Relaxed structures: Ccce AuSn4(010) on P-62m Pt2Ge(10-11)

2 cells of AuSn4(010) on 2 of Pt2Ge(10-11), with [001] along [1-210]; the film is strained by +4.2% and +3.0% in the plane and −4.0% along its normal. The learned potential PET-MAD placed the film on the substrate, for up to three pairs of terminations. DFT then relaxed up to 6 Å on each side of the interface, with the rest of the substrate held and the rest of the film rigid, and the same atoms of each slab alone.

The interface (8 Au, 24 Ge, 48 Pt and 32 Sn atoms), relaxed in r2SCAN+rVV10:
112
Lattice="6.7115 0 0 0 13.6194 0 0 0 35.84" pbc="T T F"
Pt 0.885 5.564 7.019
Pt 4.241 12.373 7.019
Ge 6.63 3.292 7.369
Ge 3.274 10.102 7.369
Pt 2.429 3.245 7.463
Ge 3.248 5.555 7.488
Pt 5.785 10.055 7.463
Ge 6.604 12.365 7.488
Ge 3.225 0.863 7.674
Ge 6.58 7.673 7.674
Pt 0.747 1.008 8.046
Pt 4.103 7.817 8.046
Pt 5.387 5.203 8.522
Pt 2.031 12.013 8.522
Pt 4.765 2.471 8.844
Pt 1.409 9.281 8.844
Pt 1.896 6.545 9.386
Pt 5.252 13.355 9.386
Pt 0.98 3.729 9.769
Pt 4.336 10.539 9.769
Pt 2.512 1.166 10.26
Pt 5.868 7.976 10.26
Ge 0.004 1.336 10.568
Ge 3.36 8.146 10.568
Ge 3.304 3.4 10.774
Ge 6.66 10.209 10.774
Ge 6.682 5.65 10.885
Ge 3.326 12.459 10.885
Pt 4.15 5.716 10.957
Pt 0.794 12.526 10.957
Pt 5.613 3.256 11.62
Pt 2.257 10.066 11.62
Pt 4.628 0.617 12.062
Pt 1.272 7.427 12.062
Pt 1.894 4.622 12.428
Pt 5.25 11.431 12.428
Pt 1.272 1.817 12.794
Pt 4.628 8.626 12.794
Pt 5.879 6.09 13.429
Ge 3.397 6.312 13.413
Pt 2.517 12.878 13.406
Ge 0.03 13.153 13.405
Ge 3.409 1.537 13.923
Ge 3.377 10.497 13.945
Ge 0.025 3.706 13.965
Ge 0.043 8.327 13.993
Pt 0.807 10.679 14.043
Pt 4.207 3.883 14.085
Pt 2.392 8.169 14.648
Pt 5.709 1.389 14.69
Pt 1.483 5.445 15.141
Pt 4.886 12.236 15.113
Pt 1.872 2.594 15.47
Pt 5.213 9.409 15.589
Pt 1.063 13.432 15.836
Pt 4.473 6.601 15.88
Pt 2.504 10.948 16.332
Pt 5.874 4.096 16.461
Ge 3.395 4.298 16.551
Ge 0.032 11.101 16.567
Ge 3.362 13.266 16.688
Ge 0.007 6.358 16.898
Pt 0.899 8.689 17.027
Ge 6.676 1.667 17.082
Ge 3.331 8.513 17.085
Pt 4.208 1.928 17.197
Pt 2.378 6.202 17.841
Pt 5.63 12.983 17.831
Pt 1.386 3.418 18.081
Pt 4.291 10.472 18.36
Pt 5.425 7.826 18.454
Pt 2.016 0.658 18.554
Au 1.255 11.63 19.089
Sn 3.358 2.484 19.854
Sn 6.105 3.602 19.871
Sn 4.271 6.003 19.929
Sn 0.927 7.278 19.88
Sn 3.776 12.711 19.89
Sn 6.163 9.934 20.104
Sn 6.684 0.327 20.221
Sn 2.725 9.562 20.275
Au 1.856 4.764 20.482
Sn 3.892 0.223 22.721
Sn 0.485 5.967 22.737
Sn 6.098 2.477 22.769
Sn 2.787 3.524 22.834
Sn 3.94 6.992 22.783
Sn 6.003 9.206 22.939
Sn 0.526 12.68 22.899
Sn 2.687 10.52 23.02
Au 1.628 1.342 24.329
Au 4.98 4.742 24.328
Au 1.628 8.152 24.329
Au 4.98 11.552 24.328
Sn 6.071 0.225 25.79
Sn 3.903 2.451 25.781
Sn 0.562 3.659 25.766
Sn 2.699 5.838 25.77
Sn 6.071 7.034 25.79
Sn 3.903 9.261 25.781
Sn 0.562 10.469 25.766
Sn 2.699 12.648 25.77
Sn 0.156 3.263 28.638
Sn 3.103 3.267 28.577
Sn 0.162 6.214 28.589
Sn 3.101 6.219 28.643
Sn 0.156 10.072 28.638
Sn 3.103 10.076 28.577
Sn 0.162 13.024 28.589
Sn 3.101 13.028 28.643
Au 4.985 1.334 28.849
Au 4.985 8.144 28.849

The strained slab of Ccce AuSn4(010) alone (8 Au and 32 Sn atoms), relaxed in r2SCAN+rVV10:
40
Lattice="6.7115 0 0 0 13.6194 0 0 0 22.4" pbc="T T F"
Au 1.632 4.761 6.651
Au 1.631 11.57 6.652
Sn 6.469 2.84 6.857
Sn 3.506 6.682 6.857
Sn 6.468 9.648 6.857
Sn 3.505 13.491 6.857
Sn 3.522 2.826 6.955
Sn 6.453 6.694 6.957
Sn 3.522 9.636 6.955
Sn 6.452 13.505 6.957
Sn 3.904 0.259 9.737
Sn 6.071 2.451 9.738
Sn 3.904 7.069 9.737
Sn 6.071 9.26 9.738
Sn 2.737 3.635 9.757
Sn 0.523 5.89 9.761
Sn 2.736 10.445 9.757
Sn 0.523 12.7 9.761
Au 1.631 1.358 11.212
Au 4.984 4.758 11.212
Au 1.631 8.168 11.212
Au 4.984 11.568 11.212
Sn 0.566 3.675 12.65
Sn 0.566 10.485 12.65
Sn 6.074 0.241 12.674
Sn 3.906 2.467 12.664
Sn 2.703 5.854 12.654
Sn 6.074 7.05 12.674
Sn 3.906 9.277 12.664
Sn 2.703 12.664 12.654
Sn 0.159 3.279 15.521
Sn 3.106 3.283 15.46
Sn 0.165 6.23 15.472
Sn 3.104 6.235 15.527
Sn 0.159 10.088 15.521
Sn 3.106 10.092 15.46
Sn 0.165 13.04 15.472
Sn 3.104 13.044 15.527
Au 4.988 1.35 15.732
Au 4.988 8.16 15.732

The interface (8 Au, 24 Ge, 48 Pt and 32 Sn atoms), relaxed in r2SCAN+rVV10:
112
Lattice="6.7115 0 0 0 13.6194 0 0 0 35.84" pbc="T T F"
Ge 6.239 5.266 7.029
Ge 2.884 12.076 7.029
Pt 1.343 3.559 7.228
Pt 1.636 6.446 7.226
Pt 4.699 10.369 7.228
Pt 4.992 13.256 7.226
Ge 6.707 1.333 7.512
Ge 3.351 8.142 7.512
Pt 3.938 5.261 7.709
Pt 0.583 12.07 7.709
Pt 2.355 0.774 7.777
Pt 5.711 7.583 7.777
Ge 3.297 2.989 8.62
Ge 6.652 9.798 8.62
Pt 5.755 3.402 8.666
Pt 2.399 10.212 8.666
Pt 4.496 0.957 9.513
Pt 1.14 7.767 9.513
Pt 1.821 4.87 9.628
Pt 5.177 11.68 9.628
Pt 0.898 1.692 9.881
Pt 4.254 8.502 9.881
Pt 5.776 6.017 10.239
Pt 2.42 12.827 10.239
Ge 3.41 6.248 10.814
Ge 0.054 13.058 10.814
Pt 4.102 3.661 10.997
Pt 0.747 10.471 10.997
Ge 6.699 3.756 11.065
Ge 3.343 10.566 11.065
Ge 3.317 0.996 11.729
Ge 6.672 7.805 11.729
Pt 5.769 1.464 11.911
Pt 2.414 8.274 11.911
Pt 1.272 5.578 12.283
Pt 4.628 12.388 12.283
Pt 1.894 2.773 12.649
Pt 5.25 9.583 12.649
Pt 4.59 6.721 13.02
Pt 1.283 13.572 13.023
Pt 5.802 4.114 13.51
Pt 2.449 10.897 13.485
Ge 0.036 11.251 13.573
Ge 3.378 4.393 13.652
Pt 0.783 8.624 14.197
Ge 3.408 8.598 14.197
Ge 0.022 1.799 14.279
Pt 4.2 1.867 14.291
Ge 6.673 6.141 14.508
Ge 3.388 12.896 14.503
Pt 2.343 6.237 14.907
Pt 5.765 13.088 14.898
Pt 1.354 3.607 15.403
Pt 4.756 10.458 15.372
Pt 1.954 0.773 15.704
Pt 5.23 7.625 15.774
Pt 4.578 4.881 16.119
Pt 1.288 11.634 16.076
Pt 2.534 9.035 16.476
Ge 0.093 9.381 16.565
Ge 3.385 2.563 16.704
Pt 5.834 2.363 16.791
Ge 0.039 13.447 17.242
Ge 0.031 4.631 17.293
Ge 3.356 6.797 17.264
Ge 3.403 11.327 17.307
Pt 0.807 6.987 17.395
Pt 4.217 0.119 17.548
Pt 2.504 4.463 18.031
Pt 5.859 11.183 17.974
Pt 1.438 1.605 18.322
Pt 3.73 9.333 18.969
Sn 6.112 8.182 19.448
Sn 5.654 1.664 19.522
Sn 1.385 10.273 19.94
Sn 2.897 0.099 20.002
Sn 4.678 4.501 19.98
Au 0.513 5.662 19.952
Au 0.292 12.809 20.112
Sn 2.994 7.045 20.26
Sn 1.906 3.239 20.388
Sn 4.61 11.369 20.43
Sn 5.502 6.914 22.582
Sn 5.821 0.086 22.662
Sn 2.46 1.182 22.825
Sn 4.485 3.49 22.848
Sn 0.945 4.735 22.838
Sn 1.148 11.379 22.789
Sn 2.311 8.045 23.016
Sn 4.495 10.164 23.045
Au 0.019 2.261 24.328
Au 3.371 5.661 24.327
Au 0.019 9.071 24.328
Au 3.371 12.47 24.327
Sn 4.462 1.143 25.789
Sn 2.294 3.37 25.779
Sn 5.665 4.578 25.765
Sn 1.09 6.757 25.769
Sn 4.462 7.953 25.789
Sn 2.294 10.179 25.779
Sn 5.665 11.387 25.765
Sn 1.09 13.567 25.769
Sn 1.492 0.328 28.642
Sn 5.264 0.323 28.587
Sn 1.494 4.185 28.576
Sn 5.258 4.181 28.637
Sn 1.492 7.137 28.642
Sn 5.264 7.133 28.587
Sn 1.494 10.995 28.576
Sn 5.258 10.991 28.637
Au 3.376 2.253 28.848
Au 3.376 9.062 28.848
